Relaxed structures from a DFT study of Cu on Al's site at the antiphase boundary on (111) in Al3Sc (Pm-3m); with a shift of 1/2[1-10]

They can include metastable forms, forms that only their symmetry keeps from distorting, and reference structures, such as a clean host or a free molecule. Many lattices were held, and may come from another functional. Learned potentials proposed many of the starting structures, and made any amorphous part.

A periodic cell with the fault and a point defect at one site (89 Al, 1 Cu and 30 Sc atoms), relaxed in r2SCAN:
120
Lattice="8.668 -5.0045 0 0 10.0089 0 -1.3233 -0.764 23.8089" pbc="T T T"
Sc 5.722 -3.37 1.206
Al 1.389 -0.868 1.209
Al 4.276 -0.868 1.209
Al 7.166 -0.868 1.208
Al -0.057 1.635 1.207
Sc 2.832 1.635 1.204
Al 5.721 1.635 1.208
Al 1.387 4.137 1.208
Al 4.278 4.137 1.208
Al 7.166 4.137 1.208
Sc -0.057 6.64 1.206
Al 2.832 6.641 1.209
Al 7.166 -4.205 3.579
Sc 2.835 -1.701 3.567
Al 5.723 -1.707 3.579
Al 1.393 0.802 3.578
Al 4.274 0.802 3.581
Al 7.171 0.801 3.577
Sc -0.055 3.302 3.561
Al 2.834 3.298 3.579
Sc 5.724 3.301 3.565
Al 1.386 5.807 3.579
Al 4.282 5.807 3.578
Al -0.056 8.302 3.581
Al 4.281 -2.53 5.945
Al 7.18 -2.533 5.941
Al 2.841 -0.035 5.95
Al 1.394 2.47 5.938
Al 4.29 2.471 5.95
Al 7.166 2.466 5.946
Al -0.052 4.971 5.937
Sc 2.838 4.973 5.95
Al 5.727 4.968 5.938
Al 1.399 7.476 5.947
Sc -0.05 -0.036 5.953
Sc 5.726 -0.036 5.952
Sc 5.732 -3.371 8.315
Al 1.393 -0.866 8.322
Al 7.169 -0.874 8.3
Al -0.046 1.624 8.311
Sc 2.841 1.641 8.32
Al 5.705 1.607 8.344
Al 1.411 4.145 8.312
Al 4.279 4.137 8.309
Al 7.187 4.141 8.309
Sc -0.06 6.634 8.325
Al 2.837 6.636 8.311
Al 4.318 -0.827 8.371
Sc 2.849 -1.715 10.596
Sc -0.042 3.309 10.579
Sc 5.743 3.317 10.587
Al 1.484 0.817 10.748
Al 7.109 0.795 10.711
Al 4.291 5.802 10.721
Al 7.192 -4.188 10.774
Al 5.73 -1.681 10.76
Cu 4.334 0.772 10.764
Al 2.874 3.274 10.776
Al 1.401 5.804 10.775
Al -0.037 8.312 10.777
Al 2.95 0.027 13.021
Al 5.754 0.023 13.015
Al 4.364 -2.5 13.074
Al 0.044 0.03 13.102
Al 1.467 2.532 13.083
Al 7.25 2.518 13.071
Al 0.014 5.029 13.07
Al 2.916 5.026 13.107
Al 5.807 5.023 13.076
Sc 7.251 -2.48 13.273
Sc 4.358 2.528 13.256
Sc 1.475 7.531 13.276
Al 5.815 -3.309 15.546
Al 1.503 -0.786 15.536
Sc 4.386 -0.797 15.52
Al 7.272 -0.786 15.537
Al 0.06 1.702 15.542
Al 2.926 1.697 15.538
Al 5.837 1.702 15.528
Sc 1.489 4.209 15.538
Al 4.386 4.213 15.537
Sc 7.278 4.206 15.535
Al 0.035 6.701 15.547
Al 2.948 6.706 15.543
Al 7.277 -4.134 17.919
Al 2.934 -1.637 17.907
Al 5.83 -1.632 17.916
Sc 1.499 0.87 17.903
Al 4.386 0.871 17.912
Sc 7.273 0.871 17.9
Al 0.041 3.367 17.909
Al 2.943 3.371 17.916
Al 5.821 3.365 17.907
Al 1.497 5.877 17.918
Sc 4.388 5.874 17.904
Al 0.055 8.376 17.917
Al 4.392 -2.46 20.275
Sc 7.281 -2.464 20.294
Al 0.056 0.036 20.28
Al 2.953 0.035 20.274
Al 5.833 0.036 20.279
Al 1.503 2.544 20.275
Sc 4.392 2.539 20.293
Al 7.281 2.544 20.276
Al 0.061 5.041 20.275
Al 2.945 5.041 20.279
Al 5.841 5.039 20.276
Sc 1.503 7.544 20.294
Al 5.839 -3.299 22.648
Al 1.505 -0.798 22.649
Al 7.283 -0.798 22.648
Al 0.059 1.706 22.649
Al 2.95 1.705 22.648
Al 5.838 1.706 22.649
Al 4.395 4.206 22.649
Al 0.06 6.709 22.648
Al 2.948 6.71 22.649
Sc 4.394 -0.797 22.651
Sc 1.505 4.207 22.651
Sc 7.284 4.208 22.651

A periodic cell with the fault and a point defect at one site (89 Al, 1 Cu and 30 Sc atoms), relaxed in r2SCAN:
120
Lattice="8.668 -5.0045 0 0 10.0089 0 -1.3233 -0.764 23.8089" pbc="T T T"
Sc 5.717 -3.372 1.205
Al 1.385 -0.87 1.207
Al 4.273 -0.869 1.209
Al 7.164 -0.87 1.207
Al -0.061 1.634 1.207
Sc 2.828 1.633 1.202
Al 5.718 1.634 1.206
Al 1.383 4.135 1.209
Al 4.274 4.135 1.206
Al 7.164 4.136 1.208
Sc -0.061 6.637 1.205
Al 2.829 6.639 1.207
Al 7.157 -4.204 3.581
Sc 2.827 -1.704 3.564
Al 5.717 -1.71 3.58
Al 1.386 0.8 3.577
Al 4.266 0.8 3.579
Al 7.162 0.799 3.575
Sc -0.063 3.3 3.564
Al 2.825 3.294 3.579
Sc 5.716 3.3 3.561
Al 1.377 5.806 3.58
Al 4.273 5.803 3.575
Al -0.062 8.301 3.581
Al 4.276 -2.539 5.938
Al 2.829 -0.035 5.943
Sc 5.715 -0.034 5.948
Al 1.384 2.467 5.943
Al 4.279 2.471 5.947
Al 7.163 2.469 5.937
Al -0.061 4.972 5.938
Sc 2.828 4.967 5.948
Al 5.72 4.969 5.937
Al 7.176 -2.532 5.951
Sc -0.056 -0.032 5.958
Al 1.395 7.48 5.951
Sc 5.726 -3.372 8.321
Al 4.282 -0.861 8.312
Al 7.153 -0.863 8.311
Al 1.367 -0.845 8.35
Al -0.049 1.606 8.35
Sc 2.82 1.628 8.323
Al 5.712 1.626 8.311
Al 1.395 4.139 8.312
Al 4.264 4.133 8.311
Al 7.172 4.141 8.297
Sc -0.057 6.645 8.321
Al 2.83 6.626 8.311
Sc 2.857 -1.712 10.586
Sc -0.054 3.33 10.586
Sc 5.744 3.316 10.576
Al 7.172 0.823 10.728
Al 4.299 5.8 10.728
Al 7.218 -4.189 10.762
Al 5.739 -1.689 10.773
Cu 1.384 0.799 10.821
Al 4.257 0.812 10.767
Al 2.832 3.281 10.767
Al 1.406 5.815 10.773
Al -0.019 8.345 10.762
Al 0.068 0.039 13.037
Al 2.922 0.015 13.048
Al 1.474 2.523 13.048
Al 4.369 -2.486 13.075
Al 5.812 0.023 13.104
Al 7.263 2.526 13.064
Al 0.031 5.027 13.075
Al 2.926 5.021 13.104
Al 5.819 5.026 13.064
Sc 7.261 -2.479 13.275
Sc 4.37 2.523 13.267
Sc 1.484 7.528 13.275
Al 5.824 -3.31 15.545
Al 1.515 -0.786 15.533
Sc 4.396 -0.799 15.536
Al 7.285 -0.79 15.543
Al 0.077 1.705 15.533
Al 2.933 1.693 15.537
Al 5.849 1.704 15.537
Sc 1.506 4.206 15.536
Al 4.401 4.213 15.537
Sc 7.298 4.213 15.513
Al 0.045 6.698 15.545
Al 2.959 6.704 15.543
Al 7.286 -4.135 17.913
Al 2.942 -1.638 17.91
Al 5.84 -1.633 17.917
Sc 1.507 0.87 17.9
Al 4.395 0.872 17.916
Sc 7.284 0.871 17.904
Al 0.052 3.367 17.91
Al 2.953 3.37 17.916
Al 5.833 3.368 17.904
Al 1.506 5.874 17.917
Sc 4.396 5.873 17.904
Al 0.062 8.377 17.913
Al 4.397 -2.462 20.276
Sc 7.286 -2.466 20.292
Al 0.059 0.034 20.278
Al 2.957 0.034 20.275
Al 5.839 0.035 20.279
Al 1.508 2.543 20.275
Sc 4.397 2.539 20.292
Al 7.286 2.544 20.275
Al 0.066 5.039 20.276
Al 2.95 5.039 20.279
Al 5.846 5.038 20.275
Sc 1.507 7.543 20.292
Al 5.84 -3.301 22.647
Al 1.506 -0.801 22.648
Al 7.284 -0.799 22.648
Al 0.059 1.705 22.648
Al 2.951 1.704 22.648
Al 5.839 1.704 22.648
Al 4.395 4.205 22.648
Sc 7.285 4.206 22.65
Al 0.061 6.708 22.647
Al 2.95 6.708 22.648
Sc 4.395 -0.799 22.65
Sc 1.505 4.206 22.65

A periodic cell with the fault and a point defect at one site (89 Al, 1 Cu and 30 Sc atoms), relaxed in r2SCAN:
120
Lattice="8.668 -5.0045 0 0 10.0089 0 -1.3233 -0.764 23.8089" pbc="T T T"
Sc 5.717 -3.369 1.207
Al 1.384 -0.867 1.207
Al 4.273 -0.865 1.21
Al 7.163 -0.868 1.207
Al -0.062 1.635 1.21
Sc 2.828 1.635 1.208
Al 5.716 1.637 1.211
Al 1.383 4.138 1.208
Al 4.273 4.137 1.211
Al 7.16 4.138 1.212
Sc -0.063 6.64 1.205
Al 2.827 6.641 1.207
Al 7.149 -4.203 3.587
Sc 2.827 -1.7 3.561
Al 5.715 -1.703 3.578
Al 1.382 0.802 3.576
Al 4.264 0.811 3.589
Al 7.162 0.803 3.576
Sc -0.062 3.302 3.563
Al 2.827 3.297 3.581
Sc 5.712 3.306 3.572
Al 1.375 5.81 3.573
Al 4.275 5.808 3.579
Al -0.065 8.304 3.577
Al 4.277 -2.541 5.938
Al 7.166 -2.534 5.941
Sc -0.066 -0.034 5.947
Al 2.831 -0.027 5.935
Sc 5.719 -0.028 5.947
Al 1.392 2.472 5.944
Al 7.173 2.463 5.928
Al -0.055 4.969 5.936
Sc 2.819 4.98 5.92
Al 1.395 7.477 5.94
Al 4.285 2.509 5.998
Al 5.689 4.953 5.99
Sc 5.734 -3.35 8.316
Al 1.369 -0.877 8.302
Al 4.294 -0.86 8.297
Al 7.165 -0.854 8.299
Al -0.059 1.626 8.302
Sc 2.822 1.61 8.32
Al 5.697 1.67 8.296
Al 1.485 4.148 8.312
Cu 4.278 4.118 8.272
Al 7.127 4.141 8.288
Sc -0.05 6.635 8.311
Al 2.86 6.57 8.302
Sc 2.852 -1.702 10.564
Sc -0.032 3.316 10.566
Sc 5.738 3.31 10.583
Al 4.272 5.773 10.649
Al 1.399 0.803 10.73
Al 7.171 0.805 10.712
Al 2.872 3.323 10.728
Al 7.178 -4.194 10.766
Al 5.742 -1.7 10.772
Al 4.299 0.813 10.764
Al 1.398 5.825 10.779
Al -0.039 8.316 10.768
Al 4.37 -2.486 13.064
Al 0.046 0.027 13.12
Al 2.929 0.017 13.074
Al 5.825 0.026 13.112
Al 1.486 2.528 13.062
Al 7.26 2.524 13.073
Al 0.037 5.025 13.073
Al 2.942 5.032 13.099
Al 5.813 5.026 13.067
Sc 7.266 -2.48 13.274
Sc 4.372 2.524 13.272
Sc 1.484 7.531 13.276
Al 5.823 -3.313 15.547
Al 1.507 -0.792 15.547
Sc 4.394 -0.802 15.539
Al 7.286 -0.794 15.546
Al 0.069 1.7 15.545
Al 5.845 1.7 15.546
Sc 1.507 4.203 15.536
Al 4.396 4.211 15.545
Sc 7.283 4.204 15.541
Al 0.044 6.696 15.549
Al 2.958 6.703 15.544
Al 2.935 1.692 15.551
Al 7.283 -4.135 17.922
Al 2.94 -1.64 17.915
Al 5.841 -1.635 17.921
Sc 1.504 0.867 17.909
Al 4.393 0.87 17.921
Sc 7.283 0.868 17.908
Al 0.051 3.365 17.915
Al 2.951 3.369 17.92
Al 5.828 3.365 17.916
Al 1.504 5.873 17.921
Sc 4.394 5.872 17.909
Al 0.061 8.374 17.922
Al 4.396 -2.462 20.28
Sc 7.285 -2.466 20.297
Al 0.058 0.034 20.284
Al 2.954 0.034 20.281
Al 5.837 0.034 20.283
Al 1.506 2.542 20.28
Sc 4.395 2.538 20.298
Al 7.286 2.542 20.28
Al 0.066 5.038 20.279
Al 2.947 5.038 20.282
Al 5.844 5.039 20.28
Sc 1.506 7.542 20.297
Al 0.06 6.709 22.649
Al 5.839 -3.3 22.65
Al 1.504 -0.798 22.651
Sc 4.394 -0.797 22.653
Al 7.283 -0.799 22.651
Al 0.059 1.704 22.652
Al 2.949 1.704 22.651
Al 5.837 1.705 22.652
Sc 1.505 4.206 22.651
Al 4.393 4.205 22.652
Sc 7.282 4.206 22.653
Al 2.948 6.71 22.652

A periodic cell with the fault and a point defect at one site (89 Al, 1 Cu and 30 Sc atoms), relaxed in r2SCAN:
120
Lattice="8.668 -5.0045 0 0 10.0089 0 -1.3233 -0.764 23.8089" pbc="T T T"
Sc 5.732 -3.348 1.202
Al 4.273 -0.869 1.203
Al 7.172 -0.857 1.203
Al -0.06 1.634 1.203
Sc 2.815 1.61 1.202
Al 5.687 1.693 1.203
Al 1.453 4.138 1.204
Cu 4.277 4.134 1.2
Al 7.094 4.132 1.203
Sc -0.059 6.637 1.201
Al 2.861 6.578 1.203
Al 1.378 9.126 1.203
Sc 2.83 -1.712 3.548
Sc -0.053 3.302 3.548
Al 2.861 3.317 3.514
Al 4.275 5.766 3.51
Al 7.155 -4.206 3.564
Al 5.72 -1.712 3.57
Al 1.393 0.802 3.568
Al 4.269 0.805 3.564
Al 7.166 0.801 3.564
Sc 5.729 3.294 3.576
Al 1.373 5.809 3.574
Al -0.062 8.301 3.567
Al 4.278 -2.543 5.913
Al 7.18 -2.529 5.929
Sc -0.058 -0.034 5.937
Al 2.832 -0.041 5.924
Sc 5.72 -0.035 5.937
Al 1.394 2.469 5.913
Al 4.284 2.472 5.924
Al 7.169 2.466 5.929
Al -0.054 4.967 5.924
Sc 2.836 4.968 5.928
Al 5.721 4.97 5.919
Al 1.4 7.477 5.929
Sc 5.724 -3.369 8.302
Al 1.382 -0.864 8.297
Al 4.291 -0.861 8.292
Al 7.159 -0.866 8.297
Al -0.056 1.629 8.294
Sc 2.835 1.636 8.302
Al 5.722 1.626 8.297
Al 1.404 4.144 8.289
Al 4.27 4.139 8.294
Al 7.182 4.145 8.294
Sc -0.055 6.64 8.305
Al 2.832 6.631 8.294
Sc 2.851 -1.692 10.572
Sc -0.038 3.314 10.571
Sc 5.739 3.314 10.573
Al 1.397 0.806 10.719
Al 7.175 0.805 10.72
Al 4.286 5.81 10.718
Al 7.187 -4.189 10.773
Al 5.745 -1.692 10.774
Al 4.298 0.814 10.773
Al 2.854 3.313 10.772
Al 1.408 5.819 10.772
Al -0.035 8.319 10.775
Al 4.37 -2.48 13.077
Al 0.048 0.029 13.132
Al 2.926 0.02 13.077
Al 5.827 0.028 13.131
Al 1.48 2.524 13.076
Al 7.259 2.525 13.077
Al 0.036 5.024 13.076
Al 2.938 5.033 13.129
Al 5.816 5.025 13.077
Sc 7.262 -2.48 13.28
Sc 4.373 2.525 13.28
Sc 1.483 7.529 13.279
Sc 4.389 -0.8 15.547
Sc 1.5 4.202 15.544
Sc 7.278 4.202 15.548
Al 5.82 -3.311 15.558
Al 1.503 -0.792 15.554
Al 7.281 -0.793 15.553
Al 0.064 1.698 15.555
Al 2.932 1.694 15.559
Al 5.842 1.699 15.555
Al 4.392 4.212 15.555
Al 0.042 6.698 15.557
Al 2.954 6.704 15.554
Al 7.28 -4.137 17.93
Al 2.938 -1.637 17.923
Al 5.837 -1.634 17.927
Sc 1.503 0.869 17.916
Al 4.39 0.871 17.931
Sc 7.282 0.869 17.913
Al 0.048 3.366 17.921
Al 2.948 3.37 17.93
Al 5.826 3.366 17.926
Al 1.502 5.875 17.926
Sc 4.392 5.874 17.916
Al 0.059 8.375 17.927
Al 4.394 -2.457 20.284
Sc 7.284 -2.467 20.3
Al 0.052 0.032 20.287
Al 2.949 0.042 20.295
Al 5.832 0.036 20.288
Al 1.504 2.54 20.289
Sc 4.39 2.541 20.31
Al 7.281 2.544 20.285
Al 0.059 5.041 20.28
Al 2.948 5.04 20.292
Al 5.834 5.039 20.295
Sc 1.506 7.544 20.301
Al 5.834 -3.302 22.65
Al 5.846 1.699 22.646
Sc 1.492 4.212 22.628
Al 1.503 -0.795 22.651
Sc 4.392 -0.792 22.658
Al 7.284 -0.8 22.653
Al 0.064 1.706 22.656
Al 2.95 1.743 22.708
Al 4.361 4.185 22.707
Sc 7.276 4.204 22.658
Al 0.061 6.707 22.653
Al 2.949 6.704 22.657

A periodic cell with the fault and a point defect at one site (89 Al, 1 Cu and 30 Sc atoms), relaxed in r2SCAN:
120
Lattice="8.668 -5.0045 0 0 10.0089 0 -1.3233 -0.764 23.8089" pbc="T T T"
Al 8.575 -3.431 1.204
Sc 5.704 -3.348 1.202
Al 4.265 -0.857 1.204
Al 7.163 -0.87 1.203
Sc 2.827 1.632 1.201
Al 5.749 1.693 1.202
Al 1.391 4.122 1.204
Al 4.34 4.132 1.202
Cu 7.162 4.135 1.199
Sc -0.048 6.614 1.202
Al 2.828 6.639 1.203
Al 1.317 9.142 1.204
Al 7.16 -4.243 3.512
Sc 2.819 -1.702 3.548
Sc -0.065 3.292 3.548
Al -0.095 8.322 3.512
Al 5.715 -1.713 3.57
Al 1.394 0.805 3.572
Al 4.268 0.801 3.567
Al 7.166 0.804 3.561
Al 2.828 3.296 3.567
Sc 5.706 3.294 3.574
Al 1.374 5.806 3.57
Al 4.279 5.803 3.561
Al 4.268 -2.534 5.924
Al 7.169 -2.539 5.918
Sc -0.064 -0.037 5.929
Al 2.826 -0.038 5.923
Sc 5.719 -0.036 5.937
Al 1.38 2.466 5.923
Al 4.279 2.47 5.932
Al 7.164 2.467 5.919
Al -0.06 4.963 5.924
Sc 2.829 4.971 5.937
Al 5.718 4.97 5.919
Al 1.386 7.478 5.918
Sc 5.722 -3.37 8.302
Al 1.378 -0.866 8.294
Al 4.29 -0.86 8.293
Al 7.159 -0.867 8.295
Al -0.061 1.627 8.294
Sc 2.833 1.636 8.305
Al 5.718 1.626 8.297
Al 1.4 4.145 8.293
Al 4.267 4.139 8.297
Al 7.179 4.145 8.29
Sc -0.058 6.64 8.302
Al 2.828 6.634 8.295
Sc 2.849 -1.69 10.572
Sc -0.039 3.312 10.572
Sc 5.74 3.314 10.573
Al 1.395 0.805 10.717
Al 7.174 0.805 10.719
Al 4.284 5.81 10.719
Al 7.185 -4.189 10.772
Al 5.743 -1.691 10.774
Al 4.297 0.814 10.774
Al 2.854 3.314 10.774
Al 1.407 5.819 10.774
Al -0.035 8.317 10.772
Al 4.37 -2.479 13.077
Al 0.049 0.029 13.127
Al 2.926 0.021 13.077
Al 5.828 0.029 13.131
Al 1.481 2.524 13.077
Al 7.26 2.524 13.077
Al 0.038 5.024 13.077
Al 2.939 5.033 13.131
Al 5.816 5.025 13.077
Sc 7.262 -2.479 13.28
Sc 4.375 2.526 13.28
Sc 1.484 7.529 13.28
Sc 4.391 -0.801 15.548
Sc 1.502 4.203 15.548
Sc 7.28 4.203 15.543
Al 5.822 -3.311 15.558
Al 1.505 -0.793 15.553
Al 7.284 -0.792 15.554
Al 0.066 1.7 15.553
Al 2.934 1.694 15.559
Al 5.844 1.7 15.555
Al 4.394 4.212 15.555
Al 0.044 6.698 15.558
Al 2.956 6.704 15.554
Al 7.284 -4.134 17.926
Al 2.94 -1.639 17.922
Al 5.839 -1.633 17.93
Sc 1.505 0.869 17.912
Al 4.395 0.871 17.932
Sc 7.284 0.868 17.916
Al 0.05 3.366 17.922
Al 2.952 3.371 17.932
Al 5.829 3.365 17.925
Al 1.505 5.873 17.93
Sc 4.394 5.874 17.916
Al 0.062 8.375 17.926
Al 4.397 -2.458 20.285
Sc 7.285 -2.465 20.301
Al 0.064 0.037 20.283
Al 2.959 0.036 20.285
Al 5.841 0.042 20.298
Al 1.511 2.544 20.285
Sc 4.401 2.541 20.309
Al 7.286 2.54 20.289
Al 0.07 5.037 20.285
Al 2.957 5.038 20.298
Al 5.843 5.04 20.289
Sc 1.508 7.542 20.301
Al 2.942 1.699 22.646
Sc 7.295 4.212 22.629
Al 5.839 -3.306 22.656
Al 1.504 -0.8 22.654
Sc 4.397 -0.792 22.658
Al 7.285 -0.795 22.651
Al 0.059 1.703 22.654
Al 5.837 1.742 22.708
Sc 1.513 4.203 22.658
Al 4.427 4.184 22.708
Al 0.057 6.71 22.656
Al 2.954 6.707 22.651
